Relaxed structures: P63/mcm Ti5Si3(0001) on Fm-3m HfO2(111)

1 cell of Ti5Si3(0001) on 4 of HfO2(111), with [2-1-10] along [10-1]; the film is strained by −4.2% and −4.2% in the plane and +2.0% along its normal. The learned potential PET-MAD placed the film on the substrate, for up to three pairs of terminations. DFT then relaxed up to 6 Å on each side of the interface, with the rest of the substrate held and the rest of the film rigid, and the same atoms of each slab alone.

The interface (28 Hf, 56 O, 15 Si and 25 Ti atoms), relaxed in r2SCAN+rVV10:
124
Lattice="7.1247 0 0 -3.5624 6.1702 0 0 0 46.08" pbc="T T F"
O 0.002 2.056 6.777
O 3.564 2.056 6.777
O -1.779 5.141 6.777
O 1.783 5.141 6.777
Hf 1.778 3.079 7.576
Hf 5.341 3.079 7.576
Hf -0.003 6.164 7.576
Hf 3.559 6.164 7.576
O 1.782 1.027 8.308
O 5.344 1.027 8.308
O 0.001 4.112 8.308
O 3.563 4.112 8.308
O 1.781 3.083 9.71
O 5.344 3.083 9.71
O 0 6.168 9.71
O 3.562 6.168 9.71
Hf 1.775 1.026 10.452
Hf 5.337 1.026 10.452
Hf -0.006 4.111 10.452
Hf 3.556 4.111 10.452
O 0 2.055 11.179
O 3.562 2.055 11.179
O -1.782 5.14 11.179
O 1.781 5.14 11.179
O 1.781 1.028 12.647
O 5.343 1.028 12.647
O 0 4.114 12.647
O 3.562 4.114 12.647
Hf 0 2.057 13.374
Hf 3.562 2.057 13.374
Hf -1.781 5.142 13.374
Hf 1.781 5.142 13.374
O 0 0 14.101
O 3.562 0 14.101
O -1.781 3.085 14.101
O 1.781 3.085 14.101
O 0 2.057 15.556
O 3.562 2.057 15.556
O -1.781 5.142 15.556
O 1.781 5.142 15.556
Hf 0 0 16.283
Hf 3.562 0 16.283
Hf -1.781 3.085 16.283
Hf 1.781 3.085 16.283
O 1.781 1.028 17.01
O 5.343 1.028 17.01
O 0 4.114 17.01
O 3.562 4.114 17.01
O 0 0 18.464
O 3.562 0 18.464
O -1.781 3.085 18.464
O 1.781 3.085 18.464
Hf 1.781 1.028 19.192
Hf 5.343 1.028 19.192
Hf 0 4.114 19.192
Hf 3.562 4.114 19.192
O 0 2.057 19.919
O 3.562 2.057 19.919
O -1.781 5.142 19.919
O 1.781 5.142 19.919
O 3.562 4.114 21.279
O 1.674 1.09 21.433
O 5.451 1.09 21.433
O 0.001 3.989 21.434
Hf 3.562 2.045 22.13
Hf 0 2.056 22.06
Hf -1.769 5.148 22.132
Hf 1.77 5.148 22.131
O 3.563 0.001 22.456
O 1.974 3.196 22.963
O 5.152 3.195 22.96
O 3.562 5.949 22.961
O 0.001 2.058 24.089
O 3.564 1.76 24.495
O -1.522 5.291 24.492
O 1.521 5.287 24.494
Hf 0.01 0.042 25.015
Hf -1.749 3.054 25.015
Hf 1.74 3.072 25.018
Hf 3.563 0.001 25.588
O 3.564 4.115 25.596
O 1.439 1.23 25.981
O 5.689 1.218 25.978
O -0.007 3.714 25.984
Ti -0.008 2.055 27.402
Ti 3.572 4.115 27.558
Si 2.166 2.47 28.779
Si -1.435 3.721 28.803
Si 2.841 6.148 28.796
Ti 4.43 1.501 29.004
Ti 0.872 4.668 29.014
Ti -1.735 6.168 29.005
Ti 0.01 2.057 30.107
Ti 3.56 4.111 30.188
Si 0.758 0.009 31.469
Ti 2.689 1.527 31.482
Si 4.981 2.427 31.466
Si 1.399 3.733 31.478
Ti -0.88 4.646 31.485
Ti 1.767 6.166 31.484
Ti 0.004 2.055 32.766
Ti 3.568 4.112 32.777
Si 6.386 0 34.073
Ti 4.438 1.512 34.075
Si 2.158 2.44 34.076
Si -1.403 3.729 34.073
Ti 0.88 4.661 34.074
Ti -1.741 6.167 34.073
Ti 0.004 2.056 35.376
Ti 3.567 4.112 35.376
Ti 2.691 1.517 36.645
Ti -0.87 4.649 36.644
Ti 1.758 6.168 36.65
Si 0.747 0 36.68
Si 4.977 2.442 36.684
Si 1.416 3.726 36.681
Ti 0.006 2.056 38.084
Ti 3.567 4.114 38.085
Ti 1.861 0.002 39.113
Ti 4.426 1.484 39.122
Ti 0.863 4.689 39.12
Si 6.384 0 39.247
Si 2.161 2.438 39.246
Si -1.401 3.735 39.244

The strained slab of P63/mcm Ti5Si3(0001) alone (15 Si and 25 Ti atoms), relaxed in r2SCAN+rVV10:
40
Lattice="7.1247 0 0 -3.5624 6.1702 0 0 0 25.6" pbc="T T F"
Ti 0.023 2.053 6.908
Ti 3.555 4.097 6.907
Si -1.41 3.709 8.111
Si 2.838 6.164 8.12
Si 2.156 2.442 8.155
Ti 4.444 1.505 8.479
Ti 0.886 4.641 8.461
Ti -1.746 6.162 8.475
Ti -0.001 2.048 9.53
Ti 3.577 4.111 9.529
Ti 2.688 1.521 10.905
Si 4.974 2.428 10.907
Si 1.413 3.731 10.889
Ti -0.872 4.641 10.9
Si -2.802 6.165 10.903
Ti 1.77 6.164 10.902
Ti 0.011 2.054 12.182
Ti 3.566 4.109 12.182
Ti 4.441 1.509 13.489
Si 2.16 2.437 13.489
Si -1.401 3.726 13.487
Ti 0.882 4.658 13.487
Ti -1.738 6.164 13.487
Si 2.826 6.167 13.486
Ti 0.007 2.053 14.79
Ti 3.57 4.109 14.79
Ti 2.693 1.514 16.059
Si 4.98 2.439 16.098
Si 1.419 3.723 16.095
Ti -0.868 4.646 16.058
Si -2.812 6.167 16.093
Ti 1.76 6.165 16.063
Ti 0.009 2.053 17.497
Ti 3.569 4.111 17.498
Ti 4.429 1.481 18.535
Ti 0.866 4.686 18.533
Ti -1.699 6.169 18.526
Si 2.164 2.435 18.659
Si -1.399 3.732 18.657
Si 2.824 6.167 18.661

The interface (28 Hf, 56 O, 15 Si and 25 Ti atoms), relaxed in r2SCAN+rVV10:
124
Lattice="7.1247 0 0 -3.5624 6.1702 0 0 0 46.08" pbc="T T F"
O 0.002 2.056 6.631
O 3.564 2.056 6.631
O -1.779 5.141 6.631
O 1.783 5.141 6.631
Hf 1.778 3.079 7.429
Hf 5.341 3.079 7.429
Hf -0.003 6.164 7.429
Hf 3.559 6.164 7.429
O 1.782 1.027 8.162
O 5.344 1.027 8.162
O 0.001 4.112 8.162
O 3.563 4.112 8.162
O 1.781 3.083 9.563
O 5.344 3.083 9.563
O 0 6.168 9.563
O 3.562 6.168 9.563
Hf 1.775 1.026 10.305
Hf 5.337 1.026 10.305
Hf -0.006 4.111 10.305
Hf 3.556 4.111 10.305
O 0 2.055 11.033
O 3.562 2.055 11.033
O -1.782 5.14 11.033
O 1.781 5.14 11.033
O 1.781 1.028 12.501
O 5.343 1.028 12.501
O 0 4.114 12.501
O 3.562 4.114 12.501
Hf 0 2.057 13.228
Hf 3.562 2.057 13.228
Hf -1.781 5.142 13.228
Hf 1.781 5.142 13.228
O 0 0 13.955
O 3.562 0 13.955
O -1.781 3.085 13.955
O 1.781 3.085 13.955
O 0 2.057 15.409
O 3.562 2.057 15.409
O -1.781 5.142 15.409
O 1.781 5.142 15.409
Hf 0 0 16.136
Hf 3.562 0 16.136
Hf -1.781 3.085 16.136
Hf 1.781 3.085 16.136
O 1.781 1.028 16.864
O 5.343 1.028 16.864
O 0 4.114 16.864
O 3.562 4.114 16.864
O 0 0 18.318
O 3.562 0 18.318
O -1.781 3.085 18.318
O 1.781 3.085 18.318
Hf 1.781 1.028 19.045
Hf 5.343 1.028 19.045
Hf 0 4.114 19.045
Hf 3.562 4.114 19.045
O 0 2.057 19.772
O 3.562 2.057 19.772
O -1.781 5.142 19.772
O 1.781 5.142 19.772
O 5.453 0.991 21.163
O 3.612 4.235 21.223
O 1.664 0.926 21.274
O -0.087 4.119 21.307
Hf 3.509 2.066 21.897
Hf -0.016 2.065 22.014
Hf -1.786 5.127 21.96
Hf 1.762 5.135 21.984
O 1.831 3.091 22.47
O 3.657 0.133 22.612
O 5.21 2.936 22.689
O 6.997 0.002 22.969
O -1.461 4.974 24.032
O 3.341 2.041 24.197
O 0.068 2.341 24.206
O 1.424 4.919 24.298
Hf 3.493 0.077 24.784
Hf 5.162 3.105 24.779
Hf 6.96 0.049 25.03
Hf 1.792 3.029 25.115
O 3.555 4.237 25.319
O 5.318 1.156 25.493
O 1.634 0.746 25.676
O 0.333 5.867 26.782
Si -0.974 3.541 27.342
Ti 2.142 0 27.647
Ti 4.819 1.252 27.683
Si 2.595 2.448 27.897
Ti 1.276 4.595 27.973
Si 3.258 6.035 28.074
Ti 0.316 2.096 28.925
Ti 4.229 3.932 28.93
Si -2.392 6.091 30.168
Si 1.912 3.596 30.289
Ti -0.408 4.54 30.282
Ti 3.15 1.386 30.362
Si 5.43 2.301 30.443
Ti 2.189 6.04 30.474
Ti 0.514 1.927 31.621
Ti 4.045 4.051 31.617
Ti 4.931 1.411 32.949
Si 2.65 2.339 32.949
Si -0.91 3.628 32.947
Ti 1.373 4.56 32.947
Ti -1.248 6.065 32.947
Si 3.317 6.069 32.946
Ti 0.497 1.955 34.246
Ti 4.06 4.011 34.246
Si 5.468 2.336 35.515
Si 1.906 3.629 35.514
Si -2.316 6.068 35.511
Ti 3.184 1.415 35.553
Ti -0.378 4.548 35.553
Ti 2.253 6.067 35.556
Ti 0.498 1.953 36.882
Ti 4.06 4.014 36.881
Ti 4.932 1.405 37.974
Ti 1.368 4.563 37.976
Ti -1.243 6.07 37.972
Si 2.641 2.355 38.252
Si -0.921 3.615 38.257
Si 3.335 6.069 38.264
Ti 0.496 1.962 39.492
Ti 4.055 4.006 39.491

The strained slab of P63/mcm Ti5Si3(0001) alone (15 Si and 25 Ti atoms), relaxed in r2SCAN+rVV10:
40
Lattice="7.1247 0 0 -3.5624 6.1702 0 0 0 25.6" pbc="T T F"
Si 2.627 2.291 6.846
Si 3.252 6.042 6.833
Si -0.935 3.623 6.856
Ti 4.901 1.393 7.102
Ti 1.339 4.522 7.107
Ti -1.293 6.043 7.113
Ti 0.463 1.921 8.059
Ti 4.019 3.991 8.059
Ti 3.143 1.397 9.542
Si 5.434 2.317 9.503
Si 1.87 3.598 9.507
Ti -0.419 4.519 9.544
Si -2.36 6.041 9.515
Ti 2.221 6.042 9.537
Ti 0.459 1.93 10.809
Ti 4.022 3.982 10.809
Ti 4.893 1.384 12.118
Si 2.612 2.312 12.118
Si -0.949 3.602 12.116
Ti 1.334 4.533 12.116
Ti -1.287 6.039 12.116
Si 3.278 6.042 12.115
Ti 0.458 1.929 13.415
Ti 4.021 3.985 13.415
Ti 3.145 1.388 14.722
Si 5.429 2.309 14.684
Si 1.868 3.602 14.683
Ti -0.416 4.521 14.723
Si -2.354 6.041 14.681
Ti 2.215 6.04 14.726
Ti 0.459 1.927 16.051
Ti 4.022 3.987 16.05
Ti 4.894 1.379 17.143
Ti 1.33 4.536 17.145
Ti -1.281 6.043 17.142
Si 2.603 2.329 17.421
Si -0.96 3.588 17.426
Si 3.296 6.043 17.433
Ti 0.458 1.935 18.661
Ti 4.017 3.98 18.661

The interface (28 Hf, 56 O, 15 Si and 25 Ti atoms), relaxed in r2SCAN+rVV10:
124
Lattice="7.1247 0 0 -3.5624 6.1702 0 0 0 48" pbc="T T F"
O 0.002 2.056 6.972
O 3.564 2.056 6.972
O -1.779 5.141 6.972
O 1.783 5.141 6.972
Hf 1.778 3.079 7.77
Hf 5.341 3.079 7.77
Hf -0.003 6.164 7.77
Hf 3.559 6.164 7.77
O 1.782 1.027 8.503
O 5.344 1.027 8.503
O 0.001 4.112 8.503
O 3.563 4.112 8.503
O 1.781 3.083 9.904
O 5.344 3.083 9.904
O 0 6.168 9.904
O 3.562 6.168 9.904
Hf 1.775 1.026 10.646
Hf 5.337 1.026 10.646
Hf -0.006 4.111 10.646
Hf 3.556 4.111 10.646
O 0 2.055 11.374
O 3.562 2.055 11.374
O -1.782 5.14 11.374
O 1.781 5.14 11.374
O 1.781 1.028 12.842
O 5.343 1.028 12.842
O 0 4.114 12.842
O 3.562 4.114 12.842
Hf 0 2.057 13.569
Hf 3.562 2.057 13.569
Hf -1.781 5.142 13.569
Hf 1.781 5.142 13.569
O 0 0 14.296
O 3.562 0 14.296
O -1.781 3.085 14.296
O 1.781 3.085 14.296
O 0 2.057 15.75
O 3.562 2.057 15.75
O -1.781 5.142 15.75
O 1.781 5.142 15.75
Hf 0 0 16.477
Hf 3.562 0 16.477
Hf -1.781 3.085 16.477
Hf 1.781 3.085 16.477
O 1.781 1.028 17.205
O 5.343 1.028 17.205
O 0 4.114 17.205
O 3.562 4.114 17.205
O 0 0 18.659
O 3.562 0 18.659
O -1.781 3.085 18.659
O 1.781 3.085 18.659
Hf 1.781 1.028 19.386
Hf 5.343 1.028 19.386
Hf 0 4.114 19.386
Hf 3.562 4.114 19.386
O 0 2.057 20.113
O 3.562 2.057 20.113
O -1.781 5.142 20.113
O 1.781 5.142 20.113
O 5.346 1.107 21.564
O -0.069 4.073 21.567
O 3.63 4.075 21.562
O 1.778 1.028 21.657
Hf -0.007 2.06 22.324
Hf 3.566 2.06 22.328
Hf -1.782 5.136 22.326
Hf 1.78 5.142 22.274
O 1.784 3.192 23.015
O 0.093 6.121 23.012
O 3.469 6.113 23.018
O 5.337 3.085 23.198
O 0.157 1.965 24.427
O 3.396 1.962 24.439
O -1.775 5.329 24.432
O 1.774 5.142 24.566
Hf 1.777 3.122 25.179
Hf 0.031 6.152 25.182
Hf 3.53 6.152 25.174
Hf 5.342 3.085 25.282
O 5.336 1.107 25.889
O -0.065 4.061 25.892
O 3.635 4.088 25.884
O 1.764 1.028 26.136
Ti 1.778 1.031 28.009
Si -0.332 5.529 29.145
Si 6.747 0.62 29.194
Si 2.518 3.115 29.156
Ti 4.454 1.583 29.504
Ti -0.021 3.064 29.504
Ti -2.629 4.619 29.501
Ti 1.778 5.137 30.48
Ti 1.803 1.032 30.646
Si 3.967 0.642 31.944
Si 1.037 3.106 31.938
Si 3.929 5.511 31.927
Ti -0.878 1.561 31.957
Ti 3.588 3.075 31.955
Ti -0.901 4.619 31.953
Ti 1.788 1.028 33.239
Ti 1.794 5.14 33.242
Si -0.362 0.645 34.546
Ti 4.483 1.571 34.547
Ti -0.027 3.088 34.547
Si 2.535 3.084 34.549
Ti -2.646 4.595 34.548
Si -0.362 5.526 34.546
Ti 1.79 1.027 35.845
Ti 1.791 5.141 35.843
Si 3.958 0.637 37.125
Ti -0.886 1.566 37.143
Si 1.046 3.099 37.125
Ti 3.599 3.078 37.144
Ti -0.897 4.608 37.144
Si 3.932 5.517 37.126
Ti 1.791 1.028 38.446
Ti 1.79 5.14 38.561
Ti 4.478 1.607 39.55
Ti -0.055 3.068 39.552
Ti -2.615 4.585 39.553
Si -0.353 0.614 39.848
Si 2.501 3.09 39.851
Si -0.34 5.553 39.853
Ti 1.786 1.028 41.034

The strained slab of P63/mcm Ti5Si3(0001) alone (15 Si and 25 Ti atoms), relaxed in r2SCAN+rVV10:
40
Lattice="7.1247 0 0 -3.5624 6.1702 0 0 0 26.88" pbc="T T F"
Ti 1.784 1.034 6.922
Si 6.737 0.634 8.076
Si 2.526 3.116 8.073
Si -0.343 5.523 8.07
Ti 4.451 1.58 8.435
Ti -0.019 3.069 8.434
Ti -2.639 4.628 8.436
Ti 1.784 5.146 9.386
Ti 1.787 1.033 9.509
Si 3.956 0.644 10.849
Ti -0.885 1.563 10.841
Si 1.036 3.107 10.845
Ti 3.581 3.08 10.841
Ti -0.903 4.622 10.839
Si 3.926 5.517 10.846
Ti 1.784 1.034 12.128
Ti 1.786 5.144 12.142
Si -0.368 0.649 13.443
Ti 4.477 1.575 13.443
Ti -0.033 3.092 13.443
Si 2.529 3.088 13.445
Ti -2.652 4.599 13.445
Si -0.368 5.53 13.442
Ti 1.784 1.031 14.741
Ti 1.785 5.145 14.739
Si 3.951 0.642 16.021
Ti -0.892 1.57 16.04
Si 1.04 3.103 16.021
Ti 3.593 3.082 16.041
Ti -0.903 4.612 16.041
Si 3.926 5.521 16.023
Ti 1.785 1.032 17.343
Ti 1.784 5.144 17.457
Ti 4.472 1.612 18.446
Ti -0.061 3.072 18.449
Ti -2.621 4.589 18.45
Si 6.766 0.618 18.745
Si 2.495 3.095 18.748
Si -0.346 5.557 18.749
Ti 1.779 1.032 19.931
